Relaxed structures: amorphous Hf46Al44La5Si5 oxynitride with 5% N

A learned potential made each cell by melting and quenching, and DFT then relaxed it at 0 K.

A cell of the glass, with its volume free (Al17Hf17La2N3O62Si2), relaxed in r2SCAN+rVV10:
103
Lattice="10.7243 0 0 0 10.7243 0 0 0 10.7243" pbc="T T T"
O 4.123 9.312 0.121
Hf 8.575 5.337 0.234
Hf 2.759 7.676 0.246
Hf 10.531 9.189 0.391
O 2.533 3.401 0.603
O 6.093 1.233 0.735
O 4.372 6.323 0.691
Al 6.133 3.047 0.885
O 10.263 3.992 0.91
O 1.67 6.017 0.928
La 6.417 8.152 0.941
O 7.777 3.547 1.12
O 8.931 7.927 1.078
O 1.828 9.319 1.128
Al 3.305 10.571 1.293
O 9.527 1.696 1.865
Si 6.469 0.388 2.143
O 7.806 10.206 2.078
O 3.208 1.414 2.209
Al 3.325 3.2 2.188
O 5.249 10.08 2.239
O 5.136 3.407 2.284
O 8.744 5.631 2.403
Al 4.23 6.206 2.455
O 10.644 9.842 2.495
Al 9.43 7.29 2.634
O 2.943 7.474 2.588
O 0.416 7.404 2.728
Hf 9.484 3.502 2.83
Al 1.541 6.017 2.758
O 3.08 4.914 2.883
N 5.793 6.929 2.973
Al 1.535 8.886 3.001
O 6.79 1.514 3.244
O 2.904 10.047 3.2
Hf 9.28 0.257 3.348
O 0.579 4.3 3.294
Al 2.922 0.924 4.036
Hf 7.171 5.891 3.99
O 3.309 2.782 4.115
O 8.518 7.566 4.08
O 7.896 3.945 4.207
Hf 5.468 2.674 4.295
La 4.686 8.885 4.369
N 9.659 2.027 4.452
O 1.593 6.085 4.651
Hf 2.018 4.164 4.791
O 5.493 4.639 4.859
O 1.747 8.7 4.888
O 4.586 0.866 4.958
O 1.438 0.782 5.079
O 6.806 9.837 5.091
O 9.687 10.009 5.088
Al 8.319 2.766 5.484
O 4.001 7.043 5.65
O 6.965 6.677 5.779
Al 2.263 7.221 5.752
Al 0.098 1.903 5.927
O 6.706 2.157 5.91
Hf 8.206 8.602 5.874
Al 4.774 5.568 6.172
O 1.183 3.258 6.312
Hf 0.7 9.768 6.272
O 3.241 4.682 6.445
Hf 6.063 0.29 6.576
O 9.374 3.055 6.818
O 4.665 9.535 6.783
O 10 8.413 6.864
O 0.156 0.769 7.315
O 1.552 7.48 7.283
Al 7.274 6.345 7.512
O 7.865 10.47 7.487
O 8.97 5.835 7.595
Al 2.176 4.033 7.715
O 5.71 5.464 7.713
N 7.33 8.073 7.791
Al 9.665 4.258 8.017
O 2.168 10.065 8.003
O 0.633 4.954 8.23
O 2.712 2.457 8.414
Hf 10.632 7.169 8.358
O 5.299 0.512 8.581
Hf 3.978 9.539 8.631
Si 7.998 9.285 8.664
Hf 1.316 0.97 8.998
O 3.973 7.494 9.148
O 2.943 4.849 9.22
O 9.457 8.875 9.314
O 0.371 2.733 9.491
O 8.776 3.959 9.493
O 7.977 1.503 9.611
Hf 4.819 5.581 9.567
Al 6.542 0.654 9.805
O 1.074 8.076 9.877
Al 3.479 2.606 10.022
O 7.047 9.704 9.958
O 10.201 6.104 10.123
O 5.086 3.455 10.215
O 3.013 0.843 10.343
O 6.798 6.057 10.285
O 10.652 0.344 10.399
Hf 1.035 4.623 10.387
Hf 9.445 2.227 10.603

A cell of the glass, with its volume free (Al15Hf17La2N3O59Si2), relaxed in r2SCAN+rVV10:
98
Lattice="10.4563 0 0 0 10.4563 0 0 0 10.4563" pbc="T T T"
O 3.407 1.898 0.004
O 6.3 7.004 0.247
O 3.049 4.819 0.305
N 9.07 5.81 0.281
O 6.118 9.876 0.498
O 1.057 2.248 0.719
O 1.13 7.535 0.73
O 8.949 0.668 0.787
O 6.759 4.417 1.028
O 0.965 10.068 1.099
O 8.773 8.224 1.288
Si 6.21 2.947 1.375
La 9.516 3.192 1.406
Hf 7.549 6.266 1.504
Hf 2.594 3.182 1.63
Hf 2.317 6.261 1.697
O 3.71 7.726 1.714
O 0.914 4.743 1.76
Hf 2.853 9.459 1.965
Al 6.178 9.368 2.17
Hf 9.678 9.738 2.181
O 4.822 2.869 2.301
O 7.354 2.33 2.37
O 2.722 1.2 2.726
O 4.687 10.141 2.739
O 3.23 4.808 2.939
O 6.515 7.791 2.92
O 8.783 5.036 3.063
O 7.559 10.068 3.072
O 9.748 0.992 3.393
O 0.882 3.011 3.387
O 1.214 6.77 3.459
O 1.473 9.465 3.525
O 6.089 5.083 3.696
Al 4.297 1.184 3.754
Hf 0.371 4.975 3.797
Al 4.564 4.141 3.87
O 9.553 8.541 3.989
Hf 1.163 1.15 4.109
Hf 7.818 1.48 4.128
Al 5.641 6.768 4.078
Al 0.762 8.143 4.525
O 5.885 1.315 4.647
O 3.789 2.715 4.597
Al 7.853 4.977 4.646
O 4.179 7.478 4.598
Hf 7.708 8.821 4.793
O 8.199 3.172 5.095
O 7.144 6.863 5.106
O 3.547 0.098 5.192
O 9.501 5.669 5.346
O 1.524 4.775 5.468
Al 4.183 8.868 5.56
O 8.24 0.185 5.693
O 4.404 4.846 5.71
O 1.584 2.045 5.841
O 5.863 9.347 5.837
O 0.543 10.241 5.845
O 1.194 7.533 6.163
Hf 2.902 3.528 6.284
O 7.134 4.878 6.404
Hf 5.402 0.782 6.647
O 8.558 8.288 6.619
Hf 2.16 0.366 6.94
Hf 0.34 5.72 6.91
Al 7.712 6.693 6.88
Al 7.979 3.31 6.952
Al 5.477 5.286 7.021
O 9.811 3.568 7.131
O 3.328 9.013 7.124
O 6.37 2.413 7.21
O 3.699 1.703 7.335
Hf 9.457 9.979 7.277
O 6.075 6.831 7.603
Al 2.002 7.947 7.828
N 1.754 4.236 8.032
O 8.949 6.052 7.981
O 8.55 1.072 8.171
Si 0.444 3.176 8.305
O 0.959 1.612 8.369
O 4.689 4.334 8.367
O 1.251 9.622 8.417
O 3.225 6.74 8.522
O 0.686 6.977 8.536
O 5.618 0.065 8.598
O 7.514 3.894 8.691
Al 5.975 3.13 8.867
Al 3.087 5.046 9.038
O 8.847 9.126 9.128
Al 8.773 4.877 9.269
La 5.036 8.075 9.343
O 9.998 3.597 9.583
Hf 7.718 0.261 9.808
Hf 1.725 0.736 10.101
Hf 9.931 7.508 10.107
Al 4.819 0.704 10.212
N 6.125 2.054 10.353
O 3.426 9.932 10.437

A cell of the glass, with its volume free (Al17Hf17La2N3O60Si), relaxed in r2SCAN+rVV10:
100
Lattice="10.5749 0 0 0 10.5749 0 0 0 10.5749" pbc="T T T"
N 0.446 4.094 0.157
O 8.147 5.301 0.271
O 2.862 0.046 0.401
O 6.01 3.519 0.393
Al 3.679 9.021 0.37
Al 9.901 5.567 0.503
O 8.664 2.579 0.697
Al 2.217 4.033 0.713
O 0.147 1.015 0.836
O 3.02 5.534 0.8
Al 7.024 6.565 0.901
O 10.183 8.981 0.895
O 2.358 8.237 1.277
Al 7.513 3.884 1.458
O 4.967 8.742 1.523
Hf 1.21 10.037 1.642
O 7.68 7.996 1.747
Al 6.682 9.468 1.656
La 4.831 1.903 1.806
Hf 10.338 2.751 1.882
O 10.034 6.646 1.877
O 8.205 10.566 1.934
Al 2.625 6.625 2.047
O 1.865 3.171 2.332
O 6.508 5.526 2.27
O 9.163 4.321 2.398
Al 9.429 8.292 2.401
O 6.906 2.58 2.649
O 5.878 10.524 2.902
O 2.64 10.43 3.054
O 1.495 6.074 3.279
O 3.948 6.886 3.255
O 0.117 9.515 3.275
Hf 4.198 8.998 3.489
Hf 7.732 1.047 3.607
O 9.621 1.766 3.582
Hf 9.976 5.688 3.769
O 4.019 2.267 3.904
Al 2.35 3.061 4.055
O 9.203 7.57 4.05
Hf 6.19 6.063 4.215
O 5.913 8.146 4.434
O 0.101 3.891 4.625
O 2.57 8.524 4.687
O 1.576 1.667 4.845
O 8.076 5.419 4.835
O 8.136 9.752 4.946
Hf 1.325 10.12 4.866
O 5.957 4.147 4.978
Hf 2.671 6.516 5.003
O 6.265 1.294 5.086
Si 4.628 1.417 5.201
O 4.376 10.348 5.153
Al 10.161 2.262 5.297
N 2.664 4.367 5.342
O 0.527 6.202 5.604
Al 9.156 8.389 5.592
O 4.6 6.191 5.704
Hf 6.322 9.747 5.728
O 10.157 0.592 5.974
O 8.539 2.743 6.058
Al 7.432 4.202 6.09
Al 0.981 4.5 6.12
O 0.183 8.829 6.21
Hf 4.489 4.142 6.349
N 3.956 2.118 6.561
Al 2.178 1.739 6.745
O 0.706 2.85 6.823
O 1.976 10.559 6.789
O 2.52 7.08 7.047
O 8.963 7.385 7.141
O 6.766 5.624 7.158
O 7.107 0.306 7.269
O 6.486 3.143 7.422
O 5.934 8.722 7.37
Hf 0.605 7.126 7.511
Al 7.844 1.911 7.604
Hf 0.152 10.556 7.784
O 0.819 5.077 7.857
La 4.626 6.947 8.143
O 4.347 4.513 8.327
O 8.849 4.32 8.403
O 9.473 1.633 8.517
Hf 8.031 6.148 8.549
O 1.545 1.535 8.679
Hf 10.554 3.428 8.771
O 0.896 8.777 8.778
Hf 5.919 10.226 8.825
O 9.192 9.815 9.142
O 4.539 1.124 9.165
Hf 5.417 3.001 9.172
O 7.068 1.581 9.336
O 4.347 8.949 9.38
O 9.923 6.764 9.599
Al 2.877 1.296 9.758
O 6.573 6.936 9.784
Al 10.107 8.497 9.843
Hf 8.574 0.708 10.52
O 3.29 2.819 10.544
O 6.823 10.019 10.559

A cell of the glass, with its volume free (Al16Hf17La2N4O59Si2), relaxed in r2SCAN+rVV10:
100
Lattice="10.6772 0 0 0 10.6772 0 0 0 10.6772" pbc="T T T"
O 0.35 3.265 0.06
Si 5.479 0.88 0.341
O 4.733 10.077 0.299
O 9.977 9.093 0.424
O 7.852 3.552 0.512
Al 1.481 2.061 0.645
O 7.053 0.604 0.688
O 1.883 9.913 0.953
Al 1.831 5.706 1.272
O 3.61 5.984 1.344
O 2.779 3.031 1.394
O 9.268 1.697 1.451
O 5.27 2.007 1.532
Hf 4.465 8.03 1.481
Al 0.619 8.84 1.589
Hf 4.495 4.057 1.671
O 6.555 8.248 1.714
O 1.019 7.151 1.966
Hf 7.371 2.412 2.066
O 1.093 1.402 2.28
O 6.334 4.287 2.38
O 1.323 4.774 2.675
O 3.567 9.157 2.75
Al 2.347 10.44 2.653
O 0.864 9.542 3.206
O 5.066 7.03 3.268
Si 6.548 7.818 3.281
Hf 9.848 1.605 3.397
Hf 2.204 2.937 3.441
O 7.984 0.747 3.51
O 3.944 4.02 3.643
Al 1.093 6.278 3.635
O 7.605 6.6 3.628
N 8.48 3.36 3.691
O 3.031 0.947 3.8
O 0.418 2.913 4.347
Hf 6.703 4.641 4.338
O 9.182 8.812 4.31
N 6.586 8.968 4.449
O 2.493 6.344 4.619
N 10.356 6.248 4.718
Al 4.057 6.976 4.736
Al 7.982 10.139 4.716
Al 0.084 9.428 4.76
Al 8.757 7.156 4.903
O 10.241 0.395 5.057
Hf 9.793 4.217 5.074
O 2.629 2.844 5.498
O 5.861 3.209 5.459
N 5.239 5.847 5.623
O 8.037 5.211 5.742
O 3.903 8.476 5.737
Hf 3.342 0.965 5.786
Al 5.523 9.193 5.828
Hf 4.173 4.068 6.015
O 0.816 8.48 6.027
O 5.193 0.206 6.061
Al 0.072 6.843 6.52
O 7.852 10.408 6.518
O 9.378 2.855 6.556
O 8.972 7.594 6.668
O 1.979 10.64 6.688
O 10.241 5.166 7.097
Al 5.762 6.535 7.21
O 6.317 8.31 7.232
O 4.227 2.163 7.305
Hf 2.451 8.566 7.336
La 10.475 1.042 7.41
Hf 8.194 4.233 7.587
Al 8.086 8.883 7.593
Hf 6.086 1.138 7.693
O 1.444 6.775 7.738
O 3.832 4.679 7.95
O 7.102 2.694 8.004
O 4.32 7.233 8.086
O 1.558 3.252 8.349
O 6.891 5.682 8.262
O 9.527 9.546 8.494
O 3.86 9.809 8.464
Hf 0.471 4.885 8.909
O 6.744 10.389 8.919
Hf 3.433 2.835 9.028
O 1.399 9.185 9.055
O 9.245 4.202 9.286
Hf 5.422 8.69 9.257
O 9.272 1.277 9.531
O 7.61 8.317 9.516
Al 10.538 8.399 9.456
O 5.114 1.578 9.592
Hf 3.806 6.008 9.649
O 10.098 6.713 9.662
O 2.416 1.2 10.041
Al 2.763 9.959 10.037
O 1.89 5.55 10.224
Hf 8.431 10.285 10.237
O 4.431 4.145 10.292
O 5.552 6.894 10.395
O 3.435 8.101 10.351
La 7.844 6.135 10.489
Al 9.328 2.772 10.572

A cell of the glass, with its volume free (Al16Hf17LaN3O59Si2), relaxed in r2SCAN+rVV10:
98
Lattice="10.561 0 0 0 10.561 0 0 0 10.561" pbc="T T T"
Si 8.943 10.313 0.022
O 4.145 10.285 0.215
O 2.966 6.369 0.37
O 8.981 8.74 0.422
O 5.563 7.262 0.55
Al 7.333 1.696 0.632
Al 6.719 5.889 0.673
O 0.162 6.224 0.672
O 1.538 9.142 0.811
O 8.829 0.77 1.314
O 0.112 3.579 1.364
O 6.362 4.461 1.662
O 3.786 1.617 1.825
O 3.554 4.081 1.784
Al 5.115 3.068 1.91
O 6.312 9.47 1.939
Hf 1.87 2.857 1.97
Hf 2.837 10.188 1.98
O 6.417 1.781 2.148
Al 3.26 5.796 2.066
O 3.508 8.199 2.275
Al 0.118 6.512 2.377
O 1.352 0.985 2.452
O 7.118 6.711 2.57
O 9.836 7.963 2.933
Al 6.165 0.349 3.09
O 4.695 6.089 3.087
N 1.765 6.215 3.108
Hf 5.354 8.01 3.08
La 10.015 10.346 3.233
Al 6.214 5.177 3.302
O 9.748 5.497 3.493
O 4.621 10.132 3.603
Al 2.447 7.761 3.731
O 5.43 3.623 3.823
O 1.956 9.466 3.825
O 7.65 0.166 3.994
O 1.649 3.526 3.957
Hf 8.481 7.018 4.124
O 7.147 5.471 4.789
O 6.595 8.233 4.756
Hf 0.744 5.311 4.912
N 3.808 7.92 5.012
Al 3.461 9.791 4.957
O 10.27 1.346 5.059
O 7.668 2.913 5.205
Si 6.042 3.01 5.203
O 5.477 1.511 5.278
O 9.027 8.79 5.321
Al 7.528 9.671 5.305
O 2.893 0.813 5.405
Hf 1.507 2.196 5.449
O 0.944 7.348 5.58
O 9.369 6.138 5.963
O 0.148 3.763 6.074
O 2.461 5.458 6.11
Hf 9.175 2.52 6.37
O 5.526 3.924 6.536
Al 7.781 5.371 6.457
O 3.071 2.963 6.696
Hf 2.622 7.452 6.657
Hf 5.644 7.997 6.737
O 4.036 9.654 6.766
O 6.67 9.853 6.789
Hf 4.366 1.097 6.943
Al 3.856 4.63 6.882
Hf 9.888 7.968 6.993
O 4.437 6.401 7.242
O 7.135 6.803 7.166
O 0.691 9.383 7.277
O 8.928 0.815 7.439
O 0.882 1.723 7.527
O 8.104 4.005 7.582
O 6.255 1.6 7.934
Al 0.027 0.265 8.022
Al 7.431 0.148 8.13
O 8.532 8.785 8.329
O 3.619 1.484 8.727
Hf 2.07 3.039 8.667
O 3.461 4.578 8.658
O 2.645 7.563 8.694
O 5.39 8.266 8.8
Hf 6.551 3.404 8.87
O 10.42 7.147 8.856
O 0.416 4.094 9.071
Hf 4.349 6.442 9.398
O 5.918 5.161 9.633
O 10.214 0.184 9.702
Al 8.889 7.6 9.668
N 7.313 0.116 9.988
O 8.065 3.077 10.222
Hf 1.402 7.537 10.262
O 8.266 6.078 10.371
Al 3.934 1.529 10.481
O 2.289 2.381 10.528
O 5.497 2.473 10.517
Hf 9.75 4.455 10.481
Hf 5.804 9.258 10.542

A cell of the glass, with its volume free (Al17Hf17La2N3O62Si2), relaxed in r2SCAN+rVV10:
103
Lattice="10.6742 0 0 0 10.6742 0 0 0 10.6742" pbc="T T T"
O 9.842 7.613 0.023
Al 6.668 4.435 0.173
Al 3.869 0.442 0.297
Hf 8.239 0.973 0.441
O 8.014 3.238 0.688
O 1.866 2.538 0.838
O 10.605 5.083 0.832
Al 0.955 0.927 0.92
O 1.843 7.161 0.961
O 0.154 9.761 1.025
Hf 3.529 6.133 1.144
Hf 5.774 8.917 1.432
O 5.78 5.125 1.508
O 6.892 10.652 1.613
O 4.219 0.306 1.991
O 7.463 7.899 2.189
O 9.025 1.406 2.413
Al 2.005 3.325 2.421
O 4.771 7.377 2.381
O 2.822 4.868 2.451
O 8.58 5.134 2.543
O 6.242 2.356 2.601
Al 10.355 5.061 2.64
Al 1.008 9.325 2.593
N 1.078 0.576 2.748
Al 5.713 0.699 2.847
Hf 7.988 3.151 2.933
Hf 6.798 6.193 2.934
O 2.685 9.078 3.142
O 3.114 2.4 3.36
N 0.365 3.448 3.357
O 10.543 8.522 3.624
O 5.783 9.594 3.602
Al 10.427 1.615 3.671
Hf 2.86 0.461 3.814
La 8.327 9.538 3.925
O 0.149 5.931 4.068
O 6.856 4.378 4.265
O 5.041 1.114 4.433
Hf 4.31 8.227 4.377
La 4.756 3.388 4.526
O 8.756 2.703 4.713
O 6.176 6.988 4.662
O 9.923 0.331 4.844
O 3.161 6.694 4.878
Al 0.723 4.459 4.999
Al 10.554 7.463 5.084
O 3.522 9.869 5.332
O 1.585 1.279 5.381
O 8.772 7.78 5.436
O 2.481 4.258 5.557
Al 7.691 3.637 5.756
Si 3.314 5.625 6.04
O 7.338 10.473 6.068
Hf 5.273 10.615 6.079
O 4.78 5.06 6.408
O 0.523 6.282 6.379
O 0.744 8.665 6.369
Hf 0.345 10.63 6.418
O 0.249 3.639 6.547
O 8.241 5.113 6.484
O 5.282 8.496 6.452
Hf 7.156 7.123 6.552
O 4.107 1.677 6.702
O 6.59 2.703 6.743
Hf 2.216 2.474 7.008
O 2.877 6.247 7.471
Hf 9.977 5.251 7.604
Al 1.504 7.448 7.641
O 1.788 0.544 7.749
O 9.694 0.915 7.772
O 8.833 6.88 8.009
O 5.601 0.122 8.1
O 7.182 8.711 8.108
Hf 7.757 10.657 8.078
O 3.587 3.483 8.225
O 6.006 6.593 8.231
Hf 5.39 2.254 8.327
O 2.903 8.678 8.308
Hf 4.414 5.348 8.683
Hf 4.999 8.443 8.769
Al 10.372 2.151 8.921
O 1.363 2.714 8.88
O 0.696 6.32 8.912
Al 1.999 10.001 8.982
O 9.619 3.77 9.066
O 0.433 9.228 9.067
O 7.254 1.487 9.416
O 5.856 4.011 9.389
Hf 8.006 7.538 9.679
O 4.102 6.935 9.886
Al 2.754 3.049 9.999
N 8.595 9.829 10.016
O 4.169 1.88 10.06
O 3.266 4.685 10.394
O 7.968 5.583 10.399
Si 10.124 9.211 10.357
O 4.705 9.693 10.429
O 2.201 0.105 10.537
O 6.275 7.903 10.49
O 10.205 1.454 10.555
Al 0.598 6.529 10.644
Al 9.218 4.374 10.659
